Relaxed point defects in SiC (R3m)

Each is one defect in a periodic cell, named by the atoms that it adds and removes. Nearby atoms may have rearranged, and its site needn't be the most stable one. Unless it was free, the lattice is the bulk crystal's, which may come from another functional.

Zn in place of one Si atom (C72Si71Zn, charge +1, atomic moments summing to 0.6 μB), relaxed in HSE06:
144
Lattice="-4.6186 -7.9996 0 4.6186 -7.9996 0 1.5395 0.8888 20.1373" pbc="T T T"
C 1.533 -13.334 1.868
C -0.007 -10.666 1.865
C 3.074 -10.666 1.864
C -1.548 -7.998 1.869
C 1.534 -7.999 1.863
C 4.612 -7.999 1.868
C -0.007 -5.333 1.863
C 3.074 -5.334 1.863
C 1.533 -2.666 1.864
Si -0.011 -12.444 2.499
Si -1.55 -9.777 2.498
Si 1.529 -9.777 2.497
Si -3.091 -7.111 2.505
Si -0.01 -7.111 2.498
Si 3.068 -7.111 2.5
Si -1.549 -4.444 2.498
Si 1.529 -4.445 2.496
Si -0.01 -1.778 2.5
C -0.018 -12.445 4.386
C -1.557 -9.78 4.385
C 1.522 -9.78 4.385
C -3.097 -7.113 4.391
C -0.017 -7.113 4.385
C 3.061 -7.112 4.387
C -1.557 -4.446 4.385
C 1.523 -4.446 4.384
C -0.017 -1.78 4.388
Si 1.526 -13.333 5.01
Si -0.014 -10.668 5.01
Si 3.065 -10.668 5.01
Si -1.551 -8.003 5.009
Si 1.526 -8.002 5.01
Si 4.604 -8.001 5.012
Si -0.013 -5.335 5.007
Si 3.066 -5.334 5.01
Si 1.527 -2.669 5.01
C 1.528 -13.333 6.895
C -0.012 -10.669 6.897
C 3.068 -10.668 6.897
C -1.55 -8.004 6.893
C 1.527 -8.002 6.897
C 4.607 -8.002 6.898
C -0.01 -5.335 6.892
C 3.068 -5.334 6.897
C 1.529 -2.669 6.896
Si -0.008 -14.222 7.517
Si -1.547 -11.557 7.521
Si 1.532 -11.556 7.52
Si -3.085 -8.891 7.516
Si -0.007 -8.892 7.52
Si 3.071 -8.89 7.52
Si -1.546 -6.225 7.508
Si 1.533 -6.223 7.518
Si -0.006 -3.558 7.516
C -0.003 -14.221 9.409
C -1.542 -11.556 9.413
C 1.537 -11.555 9.411
C -3.08 -8.892 9.407
C -0.001 -8.891 9.411
C 3.077 -8.89 9.411
C -1.539 -6.225 9.394
C 1.537 -6.222 9.408
C 0 -3.558 9.406
Si 0.001 -12.444 10.03
Si -1.537 -9.778 10.031
Si 1.542 -9.777 10.033
Si -3.074 -7.111 10.009
Si 0.001 -7.111 10.021
Si 3.079 -7.11 10.026
Si -1.536 -4.45 10.014
Si 1.541 -4.446 10.031
Si 0.004 -1.781 10.022
C 0.005 -12.441 11.926
C -1.532 -9.777 11.926
C 1.547 -9.777 11.93
C -3.058 -7.104 11.902
C -0.002 -7.107 11.91
C 3.084 -7.105 11.922
C -1.53 -4.463 11.902
C 1.545 -4.445 11.925
C 0.014 -1.782 11.919
Si 1.547 -13.33 12.528
Si 0.011 -10.664 12.55
Si 3.092 -10.677 12.518
Si -1.528 -7.999 12.54
Si 1.545 -7.993 12.539
Si 4.629 -7.997 12.501
Si 0.01 -5.336 12.546
Si 3.088 -5.329 12.547
Si 1.554 -2.669 12.547
C 1.568 -13.335 14.424
C 3.127 -10.835 14.38
C 0.008 -10.659 14.443
C -1.527 -7.991 14.432
C 1.438 -7.912 14.404
C 4.795 -7.916 14.365
C 0.009 -5.338 14.434
C 3.084 -5.325 14.44
C 1.556 -2.671 14.439
Si 1.527 -11.535 15.104
Si 0.009 -8.887 15.091
Zn 3.039 -8.91 15.064
Si -1.516 -6.223 15.084
Si 1.536 -6.21 15.08
Si 4.598 -6.193 15.103
Si 0.034 -3.585 15.085
Si 3.092 -3.554 15.086
Si 1.575 -0.915 15.096
C 1.548 -11.555 16.978
C 0.007 -8.886 16.976
C -1.529 -6.222 16.97
C 1.547 -6.214 16.972
C 4.629 -6.216 16.975
C 0.016 -3.56 16.973
C 3.094 -3.553 16.975
C 1.554 -0.89 16.975
C 3.079 -8.885 17.15
Si 1.552 -13.334 17.609
Si 0.005 -10.663 17.613
Si 3.093 -10.697 17.615
Si -1.531 -7.996 17.61
Si 1.518 -7.977 17.619
Si 4.651 -7.986 17.614
Si 0.006 -5.334 17.609
Si 3.081 -5.329 17.61
Si 1.548 -2.67 17.609
C 1.544 -13.333 19.488
C 0.003 -10.665 19.49
C 3.083 -10.669 19.502
C -1.538 -7.997 19.489
C 1.536 -7.994 19.505
C 4.625 -7.997 19.498
C 0.002 -5.332 19.489
C 3.083 -5.331 19.488
C 1.544 -2.666 19.488
Si -0.001 -12.443 20.122
Si -1.541 -9.776 20.122
Si 1.536 -9.776 20.122
Si -3.075 -7.107 20.128
Si -0.01 -7.104 20.129
Si 3.077 -7.107 20.122
Si -1.54 -4.451 20.127
Si 1.538 -4.444 20.121
Si 0.002 -1.779 20.122

Zn in place of one Si atom (C72Si71Zn, atomic moments summing to 1.2 μB), loosely relaxed in HSE06:
144
Lattice="-4.6186 -7.9996 0 4.6186 -7.9996 0 1.5395 0.8888 20.1373" pbc="T T T"
C 1.533 -13.335 1.866
C -0.007 -10.667 1.86
C 3.074 -10.667 1.86
C -1.547 -7.999 1.865
C 1.534 -7.999 1.86
C 4.613 -7.999 1.865
C -0.006 -5.333 1.861
C 3.073 -5.333 1.859
C 1.533 -2.667 1.86
Si -0.011 -12.444 2.495
Si -1.55 -9.779 2.494
Si 1.53 -9.778 2.492
Si -3.09 -7.112 2.5
Si -0.01 -7.111 2.494
Si 3.068 -7.11 2.494
Si -1.55 -4.445 2.495
Si 1.53 -4.445 2.493
Si -0.01 -1.779 2.495
C -0.017 -12.445 4.384
C -1.557 -9.779 4.384
C 1.522 -9.779 4.382
C -3.097 -7.112 4.388
C -0.017 -7.112 4.383
C 3.061 -7.112 4.384
C -1.557 -4.446 4.384
C 1.523 -4.446 4.383
C -0.017 -1.779 4.385
Si 1.526 -13.333 5.011
Si -0.013 -10.667 5.011
Si 3.066 -10.667 5.011
Si -1.551 -8.002 5.011
Si 1.526 -8.002 5.011
Si 4.605 -8.001 5.013
Si -0.013 -5.334 5.009
Si 3.066 -5.334 5.011
Si 1.527 -2.668 5.01
C 1.527 -13.332 6.895
C -0.012 -10.668 6.896
C 3.069 -10.667 6.896
C -1.55 -8.003 6.895
C 1.529 -8 6.896
C 4.607 -8.001 6.898
C -0.009 -5.333 6.893
C 3.067 -5.333 6.896
C 1.529 -2.668 6.895
Si -0.008 -14.222 7.524
Si -1.547 -11.556 7.527
Si 1.533 -11.554 7.525
Si -3.085 -8.891 7.524
Si -0.006 -8.89 7.525
Si 3.072 -8.89 7.527
Si -1.546 -6.222 7.515
Si 1.533 -6.222 7.525
Si -0.006 -3.557 7.524
C -0.004 -14.221 9.41
C -1.543 -11.556 9.414
C 1.535 -11.555 9.412
C -3.08 -8.891 9.41
C -0.003 -8.89 9.412
C 3.077 -8.889 9.414
C -1.543 -6.222 9.394
C 1.536 -6.221 9.411
C -0.001 -3.557 9.41
Si 0.001 -12.444 10.042
Si -1.537 -9.778 10.042
Si 1.541 -9.777 10.044
Si -3.074 -7.109 10.024
Si -0.003 -7.109 10.03
Si 3.078 -7.11 10.04
Si -1.538 -4.449 10.028
Si 1.54 -4.445 10.042
Si 0.002 -1.78 10.037
C 0.005 -12.442 11.93
C -1.533 -9.777 11.93
C 1.547 -9.774 11.933
C -3.065 -7.106 11.906
C -0.006 -7.105 11.908
C 3.081 -7.109 11.928
C -1.534 -4.454 11.909
C 1.543 -4.446 11.931
C 0.008 -1.781 11.925
Si 1.55 -13.333 12.545
Si 3.092 -10.674 12.547
Si 4.632 -7.997 12.526
Si 0.013 -10.663 12.56
Si -1.53 -7.997 12.551
Si 1.536 -7.989 12.561
Si 0.005 -5.336 12.556
Si 3.088 -5.333 12.558
Si 1.551 -2.668 12.557
C 1.552 -13.336 14.437
C 3.119 -10.811 14.405
C 0.013 -10.661 14.449
C -1.531 -8 14.44
C 1.437 -7.914 14.413
C 4.776 -7.929 14.386
C 0.009 -5.333 14.443
C 3.084 -5.329 14.447
C 1.554 -2.672 14.445
Zn 3.04 -8.896 15.04
Si 1.55 -11.548 15.083
Si 0.015 -8.873 15.072
Si -1.521 -6.225 15.072
Si 1.534 -6.22 15.069
Si 4.614 -6.207 15.086
Si 0.021 -3.576 15.074
Si 3.096 -3.553 15.078
Si 1.572 -0.902 15.079
C 1.552 -11.557 16.973
C 0.009 -8.887 16.97
C -1.527 -6.222 16.969
C 1.549 -6.215 16.971
C 4.631 -6.218 16.973
C 0.019 -3.562 16.972
C 3.095 -3.555 16.973
C 1.558 -0.891 16.97
C 3.09 -8.891 17.153
Si 1.551 -13.333 17.596
Si 0.009 -10.663 17.597
Si 3.094 -10.695 17.605
Si -1.529 -7.998 17.596
Si 1.524 -7.983 17.601
Si 4.652 -7.989 17.603
Si 0.008 -5.335 17.599
Si 3.084 -5.332 17.597
Si 1.549 -2.669 17.597
C 1.544 -13.334 19.484
C 0.005 -10.665 19.484
C 3.084 -10.675 19.499
C -1.536 -7.999 19.485
C 1.537 -7.995 19.497
C 4.629 -7.997 19.496
C 0.004 -5.333 19.487
C 3.082 -5.333 19.484
C 1.543 -2.667 19.484
Si -0.001 -12.444 20.111
Si -1.54 -9.777 20.112
Si 1.539 -9.778 20.113
Si -3.074 -7.108 20.119
Si -0.007 -7.107 20.119
Si 3.078 -7.11 20.112
Si -1.54 -4.453 20.12
Si 1.539 -4.444 20.114
Si 0.001 -1.779 20.113

Zn in place of one Si atom (C72Si71Zn, charge -1, atomic moments summing to 0.6 μB), loosely relaxed in HSE06:
144
Lattice="-4.6186 -7.9996 0 4.6186 -7.9996 0 1.5395 0.8888 20.1373" pbc="T T T"
C 1.537 -13.336 1.868
C -0.003 -10.665 1.864
C 3.078 -10.665 1.864
C -1.546 -7.996 1.868
C 1.538 -7.997 1.865
C 4.621 -7.995 1.869
C -0.003 -5.331 1.858
C 3.077 -5.332 1.857
C 1.537 -2.664 1.857
Si -0.007 -12.443 2.488
Si -1.546 -9.776 2.488
Si 1.533 -9.776 2.488
Si -3.085 -7.109 2.498
Si -0.008 -7.109 2.488
Si 3.074 -7.109 2.488
Si -1.547 -4.444 2.489
Si 1.533 -4.443 2.484
Si -0.006 -1.776 2.488
C -0.016 -12.444 4.381
C -1.555 -9.778 4.381
C 1.525 -9.777 4.382
C -3.094 -7.11 4.388
C -0.015 -7.11 4.381
C 3.065 -7.11 4.382
C -1.554 -4.444 4.382
C 1.525 -4.444 4.378
C -0.014 -1.777 4.382
Si 1.528 -13.331 5.005
Si -0.011 -10.666 5.005
Si 3.068 -10.666 5.006
Si -1.55 -8 5.005
Si 1.529 -7.999 5.006
Si 4.608 -7.999 5.008
Si -0.01 -5.332 5.004
Si 3.068 -5.332 5.005
Si 1.529 -2.667 5.005
C 1.529 -13.331 6.888
C -0.009 -10.667 6.89
C 3.071 -10.665 6.892
C -1.548 -8.002 6.888
C 1.532 -7.999 6.891
C 4.61 -7.999 6.893
C -0.007 -5.332 6.887
C 3.07 -5.332 6.89
C 1.532 -2.667 6.89
Si -0.006 -14.22 7.522
Si -1.544 -11.555 7.524
Si 1.534 -11.554 7.522
Si -3.083 -8.89 7.521
Si -0.004 -8.889 7.521
Si 3.074 -8.888 7.525
Si -1.544 -6.222 7.51
Si 1.536 -6.221 7.521
Si -0.003 -3.555 7.521
C -0.002 -14.22 9.404
C -1.541 -11.555 9.408
C 1.537 -11.554 9.402
C -3.079 -8.89 9.402
C -0.001 -8.889 9.402
C 3.078 -8.888 9.407
C -1.542 -6.223 9.381
C 1.538 -6.221 9.402
C 0 -3.557 9.402
Si 0.003 -12.443 10.041
Si -1.535 -9.776 10.042
Si 1.542 -9.777 10.044
Si -3.072 -7.108 10.024
Si -0.004 -7.107 10.027
Si 3.08 -7.109 10.041
Si -1.537 -4.451 10.025
Si 1.542 -4.445 10.041
Si 0.004 -1.78 10.038
C 0.004 -12.442 11.924
C -1.534 -9.778 11.924
C 1.547 -9.775 11.921
C -3.064 -7.106 11.898
C -0.004 -7.105 11.893
C 3.081 -7.109 11.919
C -1.535 -4.456 11.893
C 1.544 -4.445 11.924
C 0.008 -1.783 11.915
Si 1.553 -13.333 12.542
Si 3.09 -10.68 12.549
Si -1.526 -7.995 12.549
Si 4.632 -7.999 12.528
Si 0.016 -10.661 12.559
Si 1.533 -7.989 12.564
Si 0.004 -5.337 12.554
Si 3.088 -5.335 12.558
Si 1.549 -2.667 12.558
C 1.554 -13.338 14.432
C 3.118 -10.797 14.375
C 0.016 -10.66 14.443
C -1.531 -7.998 14.436
C 1.447 -7.922 14.385
C 4.779 -7.927 14.368
C 0.013 -5.331 14.438
C 3.084 -5.33 14.442
C 1.555 -2.672 14.441
Si 1.567 -11.541 15.072
Si 0.029 -8.865 15.063
Zn 3.044 -8.899 15.108
Si -1.516 -6.222 15.069
Si 1.536 -6.236 15.062
Si 4.616 -6.214 15.086
Si 0.008 -3.565 15.066
Si 3.099 -3.553 15.073
Si 1.568 -0.899 15.079
C 1.567 -11.549 16.968
C 0.025 -8.881 16.967
C -1.519 -6.219 16.966
C 1.557 -6.221 16.968
C 4.639 -6.221 16.974
C 0.018 -3.553 16.968
C 3.102 -3.552 16.969
C 1.559 -0.884 16.972
C 3.104 -8.881 17.118
Si 1.557 -13.327 17.586
Si 0.021 -10.658 17.583
Si 3.101 -10.644 17.607
Si -1.52 -7.998 17.587
Si 1.572 -8.002 17.607
Si 4.622 -8.006 17.613
Si 0.018 -5.33 17.587
Si 3.089 -5.335 17.586
Si 1.55 -2.664 17.585
C 1.552 -13.33 19.483
C 0.011 -10.663 19.479
C 3.091 -10.679 19.507
C -1.529 -7.995 19.484
C 1.537 -7.989 19.508
C 4.644 -7.989 19.51
C 0.008 -5.331 19.485
C 3.089 -5.331 19.482
C 1.55 -2.664 19.481
Si 0.006 -12.441 20.101
Si -1.534 -9.774 20.102
Si 1.547 -9.774 20.108
Si -3.068 -7.105 20.116
Si 0.003 -7.107 20.114
Si 3.084 -7.11 20.109
Si -1.534 -4.445 20.114
Si 1.544 -4.443 20.103
Si 0.004 -1.774 20.109

Zn in place of one Si atom (C72Si71Zn, charge -2), relaxed in HSE06:
144
Lattice="-4.6186 -7.9996 0 4.6186 -7.9996 0 1.5395 0.8888 20.1373" pbc="T T T"
C 1.533 -13.339 1.873
C -0.007 -10.667 1.868
C 3.074 -10.667 1.867
C -1.551 -7.997 1.873
C 1.533 -7.998 1.868
C 4.617 -7.997 1.873
C -0.007 -5.333 1.86
C 3.073 -5.334 1.86
C 1.533 -2.666 1.86
Si -0.011 -12.445 2.488
Si -1.551 -9.778 2.488
Si 1.529 -9.778 2.488
Si -3.09 -7.111 2.499
Si -0.012 -7.111 2.488
Si 3.07 -7.111 2.489
Si -1.551 -4.445 2.488
Si 1.529 -4.445 2.483
Si -0.011 -1.778 2.488
C -0.02 -12.445 4.384
C -1.559 -9.78 4.384
C 1.521 -9.778 4.386
C -3.098 -7.112 4.392
C -0.018 -7.112 4.385
C 3.061 -7.111 4.386
C -1.557 -4.445 4.385
C 1.522 -4.445 4.38
C -0.018 -1.779 4.385
Si 1.524 -13.332 5.01
Si -0.015 -10.668 5.01
Si 3.065 -10.667 5.011
Si -1.553 -8.002 5.01
Si 1.526 -8 5.011
Si 4.604 -8.001 5.013
Si -0.013 -5.333 5.008
Si 3.064 -5.333 5.01
Si 1.526 -2.668 5.01
C 1.527 -13.332 6.89
C -0.012 -10.668 6.893
C 3.068 -10.667 6.895
C -1.55 -8.003 6.891
C 1.529 -8.001 6.895
C 4.607 -8.001 6.896
C -0.009 -5.333 6.889
C 3.068 -5.333 6.893
C 1.529 -2.668 6.893
Si -0.008 -14.221 7.532
Si -1.547 -11.556 7.533
Si 1.532 -11.556 7.532
Si -3.086 -8.89 7.532
Si -0.007 -8.89 7.532
Si 3.072 -8.889 7.536
Si -1.547 -6.223 7.52
Si 1.533 -6.222 7.532
Si -0.006 -3.556 7.531
C -0.005 -14.221 9.407
C -1.543 -11.556 9.411
C 1.535 -11.555 9.407
C -3.083 -8.891 9.407
C -0.004 -8.891 9.406
C 3.075 -8.889 9.412
C -1.543 -6.223 9.384
C 1.537 -6.222 9.407
C -0.002 -3.556 9.406
Si -3.073 -7.108 10.042
Si -0.006 -7.108 10.042
Si -1.539 -4.452 10.041
Si 0.001 -12.445 10.054
Si -1.539 -9.776 10.055
Si 1.54 -9.778 10.06
Si 3.079 -7.112 10.06
Si 1.539 -4.445 10.055
Si 0 -1.778 10.06
C 0.002 -12.444 11.928
C -1.538 -9.778 11.929
C 1.543 -9.777 11.928
C -3.068 -7.106 11.899
C -0.006 -7.106 11.899
C 3.082 -7.112 11.927
C -1.538 -4.454 11.899
C 1.543 -4.444 11.929
C 0.001 -1.777 11.927
Si 1.552 -13.336 12.564
Si 0.012 -10.663 12.571
Si 3.086 -10.68 12.584
Si -1.533 -7.993 12.565
Si 1.534 -7.992 12.584
Si 4.637 -7.993 12.585
Si 0.001 -5.336 12.566
Si 3.086 -5.34 12.572
Si 1.54 -2.663 12.572
C 1.544 -13.329 14.445
C 3.093 -10.797 14.395
C 0.012 -10.665 14.449
C -1.529 -8.006 14.446
C 1.436 -7.931 14.396
C 4.739 -7.938 14.394
C 0.016 -5.33 14.447
C 3.089 -5.335 14.449
C 1.548 -2.665 14.448
Si 1.58 -11.555 15.058
Si 0.027 -8.865 15.059
Zn 3.088 -8.889 15.081
Si -1.524 -6.222 15.062
Si 1.541 -6.247 15.058
Si 4.644 -6.245 15.057
Si -0.014 -3.553 15.058
Si 3.092 -3.555 15.069
Si 1.538 -0.866 15.057
C 1.561 -11.555 16.971
C 0.02 -8.884 16.971
C -1.521 -6.221 16.97
C 1.555 -6.225 16.972
C 4.638 -6.225 16.97
C 0.013 -3.554 16.971
C 3.096 -3.555 16.971
C 1.555 -0.884 16.971
C 3.096 -8.888 17.132
Si 1.55 -13.331 17.579
Si 0.019 -10.662 17.574
Si 3.092 -10.644 17.597
Si -1.527 -8.002 17.579
Si 1.57 -8.009 17.599
Si 4.612 -8.01 17.597
Si 0.016 -5.331 17.58
Si 3.092 -5.34 17.574
Si 1.545 -2.662 17.574
C 1.549 -13.334 19.487
C 0.007 -10.665 19.483
C 3.086 -10.683 19.512
C -1.533 -7.997 19.488
C 1.531 -7.99 19.513
C 4.639 -7.991 19.511
C 0.005 -5.334 19.488
C 3.086 -5.334 19.483
C 1.545 -2.665 19.483
Si 0.003 -12.444 20.097
Si -1.538 -9.776 20.097
Si 1.544 -9.776 20.104
Si -3.074 -7.109 20.111
Si -0.001 -7.109 20.111
Si 3.081 -7.114 20.104
Si -1.538 -4.448 20.111
Si 1.541 -4.444 20.096
Si -0.001 -1.776 20.103

Zn in place of one Si atom (C72Si71Zn, charge +2), loosely relaxed in HSE06:
144
Lattice="-4.6186 -7.9996 0 4.6186 -7.9996 0 1.5395 0.8888 20.1373" pbc="T T T"
C 1.532 -13.335 1.864
C -0.008 -10.668 1.861
C 3.072 -10.668 1.859
C -1.548 -8 1.863
C 1.532 -8 1.858
C 4.606 -8.004 1.859
C -0.008 -5.334 1.86
C 3.072 -5.335 1.859
C 1.532 -2.667 1.859
Si -0.011 -12.445 2.497
Si -1.551 -9.779 2.496
Si 1.531 -9.778 2.49
Si -3.091 -7.112 2.499
Si -0.01 -7.11 2.495
Si 3.068 -7.109 2.496
Si -1.548 -4.446 2.496
Si 1.53 -4.445 2.495
Si -0.008 -1.781 2.497
C -0.022 -12.449 4.381
C -1.561 -9.783 4.38
C 1.519 -9.783 4.378
C -3.103 -7.117 4.382
C -0.021 -7.115 4.379
C 3.058 -7.115 4.381
C -1.56 -4.45 4.38
C 1.52 -4.449 4.379
C -0.02 -1.783 4.381
Si 1.522 -13.336 5.005
Si -0.017 -10.67 5.004
Si 3.062 -10.672 5.005
Si -1.555 -8.007 5.003
Si 1.522 -8.004 5.005
Si 4.599 -8.006 5.009
Si -0.016 -5.337 5.004
Si 3.061 -5.336 5.008
Si 1.523 -2.673 5.007
C 1.523 -13.337 6.888
C -0.015 -10.672 6.889
C 3.065 -10.672 6.89
C -1.553 -8.007 6.886
C 1.525 -8.005 6.889
C 4.604 -8.005 6.893
C -0.012 -5.338 6.887
C 3.064 -5.338 6.892
C 1.526 -2.674 6.89
Si -0.012 -14.225 7.511
Si -1.549 -11.559 7.516
Si 1.529 -11.558 7.513
Si -3.088 -8.895 7.509
Si -0.009 -8.895 7.513
Si 3.068 -8.894 7.513
Si -1.549 -6.227 7.5
Si 1.53 -6.227 7.513
Si -0.009 -3.561 7.511
C -0.006 -14.224 9.403
C -1.545 -11.559 9.409
C 1.534 -11.559 9.405
C -3.081 -8.895 9.4
C -0.005 -8.893 9.405
C 3.075 -8.892 9.406
C -1.542 -6.227 9.386
C 1.534 -6.224 9.405
C -0.002 -3.562 9.402
Si -0.001 -12.446 10.026
Si -1.538 -9.781 10.027
Si 1.539 -9.779 10.024
Si -3.076 -7.113 9.999
Si -0.002 -7.113 10.016
Si 3.076 -7.112 10.018
Si -1.539 -4.451 10.007
Si 1.539 -4.448 10.029
Si 0.003 -1.784 10.012
C 0.005 -12.442 11.926
C -1.532 -9.778 11.927
C 1.548 -9.777 11.927
C -3.056 -7.104 11.897
C -0.005 -7.104 11.909
C 3.083 -7.107 11.92
C -1.531 -4.462 11.9
C 1.543 -4.447 11.928
C 0.013 -1.784 11.914
Si 1.548 -13.33 12.524
Si 0.012 -10.664 12.547
Si 3.092 -10.672 12.514
Si -1.528 -8 12.538
Si 1.547 -7.996 12.536
Si 4.627 -8.001 12.489
Si 0.008 -5.335 12.549
Si 3.089 -5.33 12.546
Si 1.554 -2.669 12.545
C 1.573 -13.337 14.423
C 3.133 -10.83 14.388
C 0.013 -10.657 14.446
C -1.522 -7.988 14.431
C 1.433 -7.903 14.413
C 4.826 -7.902 14.361
C 0.013 -5.333 14.44
C 3.084 -5.324 14.443
C 1.56 -2.671 14.442
Si 1.53 -11.531 15.102
Si 0.014 -8.886 15.087
Zn 3.031 -8.906 15.05
Si -1.511 -6.222 15.083
Si 1.537 -6.207 15.08
Si 4.594 -6.187 15.105
Si 0.036 -3.58 15.082
Si 3.097 -3.551 15.082
Si 1.585 -0.919 15.093
C 1.55 -11.551 16.977
C 0.007 -8.882 16.975
C -1.525 -6.217 16.969
C 1.549 -6.206 16.974
C 4.631 -6.208 16.975
C 0.022 -3.557 16.972
C 3.098 -3.549 16.972
C 1.561 -0.889 16.971
C 3.081 -8.88 17.165
Si 1.556 -13.329 17.606
Si 0.007 -10.658 17.613
Si 3.097 -10.697 17.604
Si -1.528 -7.991 17.607
Si 1.515 -7.968 17.604
Si 4.662 -7.978 17.596
Si 0.008 -5.329 17.61
Si 3.083 -5.32 17.611
Si 1.555 -2.668 17.61
C 1.545 -13.331 19.483
C 0.007 -10.662 19.489
C 3.086 -10.667 19.503
C -1.536 -7.995 19.484
C 1.541 -7.993 19.505
C 4.622 -7.999 19.492
C 0.005 -5.329 19.487
C 3.084 -5.329 19.487
C 1.546 -2.664 19.486
Si 0.002 -12.44 20.12
Si -1.538 -9.774 20.121
Si 1.539 -9.775 20.117
Si -3.066 -7.102 20.119
Si -0.012 -7.1 20.124
Si 3.08 -7.101 20.115
Si -1.538 -4.455 20.125
Si 1.541 -4.441 20.122
Si 0.007 -1.779 20.116
